Na4Mg2Se3S (Fmm2)

Na4Mg2Se3S was modelled from Na2MgSe2 (P-4m2; itself a randomly generated crystal) by replacing 25% of the Se by S in an ordered pattern.

PBEsol: plane-wave DFT (VASP), gave the structure
PBE0: hybrid DFT (VASP), at the PBEsol geometry
MACE-MPA-0: machine-learned potential, relaxed for itself

Computing times, on virtual CPUs of a shared Intel Xeon server
Method | k-points | One run
PBEsol (VASP) | 4×4×4 | 80 s on 1 CPU
PBE0 (VASP) | 2×2×2 | 2.1 min on 1 CPU
MACE-MPA-0 | n/a | under 1 s on 1 CPU
One run is the wall time to compute the 10-atom cell from scratch, at fixed geometry with those k-points, plus any analysis of its bands, orbitals and charges, which differs between methods.

The formation energy's elemental references include the S8 molecule.

Property | Method and value
Band gap (eV) | PBEsol gives 2.30, PBE0 gives 4.08
Formation energy (eV/atom) | PBEsol gives −1.057, MACE-MPA-0 gives −1.098
Volume per atom (Å³) | PBEsol gives 26.90, MACE-MPA-0 gives 28.11
Mean static permittivity | PBEsol gives 7.1
Bulk modulus (GPa) | PBEsol gives 25, MACE-MPA-0 gives 26
Harmonic-mean electron mass (m_e) | PBEsol gives 0.251
Long-wavelength refractive index | PBEsol gives 1.96
Shear modulus (GPa) | PBEsol gives 11, MACE-MPA-0 gives 12
Debye temperature from elasticity (K) | PBEsol gives 229, MACE-MPA-0 gives 241

In PBEsol the gap is direct in this ordered cell; the valence edge is mainly Se p; the conduction edge is mainly Se s and Mg s.

At 0 K, PBEsol finds no imaginary vibration at the zone centre.

The crystal is orthorhombic (Fmm2). Its primitive cell in POSCAR format:
Na4Mg2Se3S
1.0
-4.5154 4.509 0
-4.5154 -4.509 0
4.5154 0 6.6051
Na Mg S Se
4 2 1 3
Direct
0.0157 0.9886 0.0043
0.4886 0.5157 0.0043
0.2485 0.2487 0.4972
0.7487 0.7485 0.4972
0.2522 0.7522 0.4948
0.7426 0.2426 0.4948
0.3987 0.8987 0.2974
0.8868 0.3868 0.2735
0.1091 0.1091 0.7182
0.6091 0.6091 0.7182